Relaxed surfaces of La4Sb3 (I-43d)

Miller indices refer to the conventional cell with roughly a = 9.6 Å. A slab's termination, or an adsorbate's site, needn't be the most stable one. Unless it was free, the lattice is the bulk crystal's, which may come from another functional.

A (211) slab (24 La and 18 Sb atoms), relaxed in RPBE with the first 18 atoms held:
42
Lattice="8.4911 0 0 0 13.866 0 0 0 27.332" pbc="T T F"
La 3.848 0 11.506
La 8.094 6.933 11.506
La 5.264 9.427 11.823
La 1.018 11.372 11.823
La 2.607 3.466 12.384
La 6.852 3.466 12.384
Sb 0.708 0.867 12.885
Sb 4.953 6.066 12.885
La 2.433 7.906 13.824
La 6.679 12.893 13.824
Sb 7.784 9.533 13.885
Sb 3.538 11.266 13.885
Sb 4.953 1.733 14.386
Sb 0.708 5.2 14.386
La 2.433 0 15.509
La 6.679 6.933 15.509
La 8.094 2.494 15.826
La 3.848 4.439 15.826
La 2.451 2.179 8.161
La 6.697 4.754 8.161
La 8.308 10.249 8.65
La 4.062 10.55 8.65
Sb 6.146 7.883 8.76
Sb 1.901 12.916 8.76
La 7.972 0.949 9.944
Sb 4.96 2.693 9.878
Sb 0.715 4.24 9.878
La 3.727 5.984 9.944
Sb 2.119 8.716 10.393
Sb 6.365 12.083 10.393
La 1.18 10.34 16.609
La 5.426 10.459 16.609
Sb 3.444 7.744 16.873
Sb 7.689 13.055 16.873
La 5.146 1.104 17.725
La 0.9 5.829 17.725
Sb 2.199 2.681 17.951
Sb 6.444 4.252 17.951
Sb 7.637 8.568 18.372
Sb 3.392 12.231 18.372
La 1.028 0.126 19.165
La 5.273 6.807 19.165

A (211) slab (24 La and 18 Sb atoms), relaxed in RPBE with the first 20 atoms held:
42
Lattice="8.4911 0 0 0 13.866 0 0 0 27.332" pbc="T T F"
La 2.451 2.179 6.911
La 6.697 4.754 6.911
La 8.308 10.249 7.4
La 4.062 10.55 7.4
Sb 6.146 7.883 7.51
Sb 1.901 12.916 7.51
Sb 4.96 2.693 8.628
Sb 0.715 4.24 8.628
La 7.972 0.949 8.694
La 3.727 5.984 8.694
Sb 2.119 8.716 9.143
Sb 6.365 12.083 9.143
La 3.848 0 10.256
La 8.094 6.933 10.256
La 5.264 9.427 10.573
La 1.018 11.372 10.573
La 2.607 3.466 11.134
La 6.852 3.466 11.134
Sb 0.708 0.867 11.635
Sb 4.953 6.066 11.635
La 2.4 7.929 12.577
La 6.646 12.87 12.577
Sb 7.811 9.593 12.742
Sb 3.565 11.206 12.742
Sb 4.964 1.721 13.167
Sb 0.718 5.212 13.167
La 6.657 6.95 14.204
La 2.411 13.849 14.204
La 8.116 2.449 14.541
La 3.87 4.484 14.541
La 1.204 10.342 15.431
La 5.45 10.457 15.431
Sb 3.443 7.745 15.633
Sb 7.689 13.054 15.633
La 5.145 1.122 16.477
La 0.899 5.811 16.477
Sb 2.221 2.698 16.663
Sb 6.466 4.235 16.663
Sb 7.637 8.534 17.134
Sb 3.391 12.265 17.134
La 1.031 0.172 17.908
La 5.276 6.761 17.908

A (211) slab with H added as an adsorbate (1 H, 24 La and 18 Sb atoms), relaxed in RPBE with the first 22 atoms held:
43
Lattice="8.4911 0 0 0 13.866 0 0 0 27.332" pbc="T T F"
La 1.028 0.126 6.917
La 5.273 6.807 6.917
Sb 7.637 8.568 7.71
Sb 3.392 12.231 7.71
Sb 2.199 2.681 8.131
Sb 6.444 4.252 8.131
La 5.146 1.104 8.357
La 0.9 5.829 8.357
Sb 3.444 7.744 9.209
Sb 7.689 13.055 9.209
La 1.18 10.34 9.473
La 5.426 10.459 9.473
La 8.094 2.494 10.256
La 3.848 4.439 10.256
La 2.433 0 10.573
La 6.679 6.933 10.573
Sb 4.953 1.733 11.696
Sb 0.708 5.2 11.696
Sb 7.784 9.533 12.196
Sb 3.538 11.266 12.196
La 2.433 7.906 12.258
La 6.679 12.893 12.258
Sb 0.712 0.874 13.212
Sb 4.934 6.079 13.246
La 6.923 3.551 13.63
La 2.626 3.437 13.716
La 5.26 9.41 14.245
La 0.997 11.404 14.232
La 3.803 13.827 14.647
La 8.084 6.919 14.718
Sb 2.123 8.746 15.684
Sb 6.382 12.089 15.668
Sb 5.063 2.613 16.036
La 8.014 0.937 16.163
Sb 0.682 4.2 16.269
La 3.69 5.989 16.259
Sb 6.144 7.925 17.356
La 8.327 10.292 17.436
La 4.064 10.591 17.432
Sb 1.94 13.016 17.417
La 2.7 2.427 17.95
La 6.489 4.735 17.927
H 4.028 4.553 18.367

A (211) slab with H added as an adsorbate (1 H, 24 La and 18 Sb atoms), relaxed in RPBE with the first 20 atoms held:
43
Lattice="8.4911 0 0 0 13.866 0 0 0 27.332" pbc="T T F"
La 2.451 2.179 6.911
La 6.697 4.754 6.911
La 8.308 10.249 7.4
La 4.062 10.55 7.4
Sb 6.146 7.883 7.51
Sb 1.901 12.916 7.51
Sb 4.96 2.693 8.628
Sb 0.715 4.24 8.628
La 7.972 0.949 8.694
La 3.727 5.984 8.694
Sb 2.119 8.716 9.143
Sb 6.365 12.083 9.143
La 3.848 0 10.256
La 8.094 6.933 10.256
La 5.264 9.427 10.573
La 1.018 11.372 10.573
La 2.607 3.466 11.134
La 6.852 3.466 11.134
Sb 0.708 0.867 11.635
Sb 4.953 6.066 11.635
La 6.609 12.873 12.52
La 2.406 7.935 12.579
Sb 7.802 9.59 12.736
Sb 3.546 11.211 12.761
Sb 4.973 1.731 13.161
Sb 0.729 5.222 13.172
La 2.447 0.031 14.233
La 6.647 6.956 14.204
La 8.077 2.462 14.497
La 3.896 4.449 14.57
La 1.191 10.356 15.432
La 5.399 10.49 15.479
Sb 7.684 13.057 15.518
Sb 3.437 7.741 15.646
La 0.902 5.798 16.479
Sb 2.226 2.671 16.65
Sb 6.472 4.246 16.653
La 5.272 1.035 16.883
Sb 7.629 8.538 17.121
Sb 3.269 12.323 17.152
La 5.284 6.767 17.913
La 0.736 0.295 17.956
H 6.965 0.727 18.477

A (211) slab with H added as an adsorbate (1 H, 24 La and 18 Sb atoms), relaxed in RPBE with the first 22 atoms held:
43
Lattice="8.4911 0 0 0 13.866 0 0 0 27.332" pbc="T T F"
La 1.028 0.126 6.917
La 5.273 6.807 6.917
Sb 7.637 8.568 7.71
Sb 3.392 12.231 7.71
Sb 2.199 2.681 8.131
Sb 6.444 4.252 8.131
La 5.146 1.104 8.357
La 0.9 5.829 8.357
Sb 3.444 7.744 9.209
Sb 7.689 13.055 9.209
La 1.18 10.34 9.473
La 5.426 10.459 9.473
La 8.094 2.494 10.256
La 3.848 4.439 10.256
La 2.433 0 10.573
La 6.679 6.933 10.573
Sb 4.953 1.733 11.696
Sb 0.708 5.2 11.696
Sb 7.784 9.533 12.196
Sb 3.538 11.266 12.196
La 2.433 7.906 12.258
La 6.679 12.893 12.258
Sb 0.723 0.855 13.212
Sb 4.956 6.07 13.202
La 2.626 3.419 13.689
La 6.875 3.516 13.697
La 5.264 9.421 14.243
La 0.993 11.403 14.245
La 8.077 6.877 14.661
La 3.916 13.849 14.658
Sb 2.125 8.705 15.585
Sb 6.386 11.99 15.798
La 7.941 0.932 16.141
La 3.738 5.977 16.141
Sb 4.973 2.702 16.203
Sb 0.739 4.21 16.22
Sb 1.948 12.971 17.199
Sb 6.16 7.889 17.322
La 8.483 10.153 17.613
La 3.872 10.401 17.625
La 2.474 2.185 17.943
La 6.708 4.744 17.931
H 1.955 9.93 18.854

A (211) slab with CO added as an adsorbate (1 C, 24 La, 1 O and 18 Sb atoms), relaxed in RPBE with the first 22 atoms held:
44
Lattice="8.4911 0 0 0 13.866 0 0 0 27.332" pbc="T T F"
La 1.028 0.126 6.917
La 5.273 6.807 6.917
Sb 7.637 8.568 7.71
Sb 3.392 12.231 7.71
Sb 2.199 2.681 8.131
Sb 6.444 4.252 8.131
La 5.146 1.104 8.357
La 0.9 5.829 8.357
Sb 3.444 7.744 9.209
Sb 7.689 13.055 9.209
La 1.18 10.34 9.473
La 5.426 10.459 9.473
La 8.094 2.494 10.256
La 3.848 4.439 10.256
La 2.433 0 10.573
La 6.679 6.933 10.573
Sb 4.953 1.733 11.696
Sb 0.708 5.2 11.696
Sb 7.784 9.533 12.196
Sb 3.538 11.266 12.196
La 2.433 7.906 12.258
La 6.679 12.893 12.258
Sb 0.726 0.88 13.231
Sb 4.946 6.104 13.285
La 6.903 3.519 13.621
La 2.626 3.474 13.716
La 5.224 9.407 14.235
La 0.986 11.43 14.188
La 8.07 6.914 14.731
La 3.778 13.8 14.698
Sb 2.074 8.788 15.697
Sb 6.379 12.071 15.678
Sb 5.075 2.555 16.009
La 8.02 0.91 16.194
Sb 0.615 4.141 16.283
La 3.589 5.966 16.506
Sb 6.189 7.967 17.278
Sb 1.932 13.001 17.429
La 8.338 10.325 17.493
La 4.066 10.577 17.464
La 2.884 2.65 18.233
La 6.38 4.682 18.239
C 3.983 4.813 18.479
O 4.479 3.913 19.451

A (211) slab (24 La and 18 Sb atoms), relaxed in RPBE with the first 22 atoms held:
42
Lattice="8.4911 0 0 0 13.866 0 0 0 27.332" pbc="T T F"
La 1.028 0.126 6.917
La 5.273 6.807 6.917
Sb 7.637 8.568 7.71
Sb 3.392 12.231 7.71
Sb 2.199 2.681 8.131
Sb 6.444 4.252 8.131
La 5.146 1.104 8.357
La 0.9 5.829 8.357
Sb 3.444 7.744 9.209
Sb 7.689 13.055 9.209
La 1.18 10.34 9.473
La 5.426 10.459 9.473
La 8.094 2.494 10.256
La 3.848 4.439 10.256
La 2.433 0 10.573
La 6.679 6.933 10.573
Sb 4.953 1.733 11.696
Sb 0.708 5.2 11.696
Sb 7.784 9.533 12.196
Sb 3.538 11.266 12.196
La 2.433 7.906 12.258
La 6.679 12.893 12.258
Sb 0.706 0.87 13.203
Sb 4.951 6.062 13.204
La 2.633 3.412 13.698
La 6.879 3.52 13.699
La 5.253 9.396 14.224
La 1.009 11.4 14.226
La 3.835 0.025 14.669
La 8.08 6.906 14.667
Sb 2.118 8.725 15.666
Sb 6.364 12.07 15.666
La 7.981 0.941 16.146
La 3.734 5.987 16.146
Sb 4.991 2.709 16.223
Sb 0.745 4.222 16.222
Sb 6.138 7.888 17.356
La 8.312 10.249 17.418
La 4.065 10.548 17.417
Sb 1.892 12.906 17.353
La 2.474 2.166 17.935
La 6.72 4.761 17.935
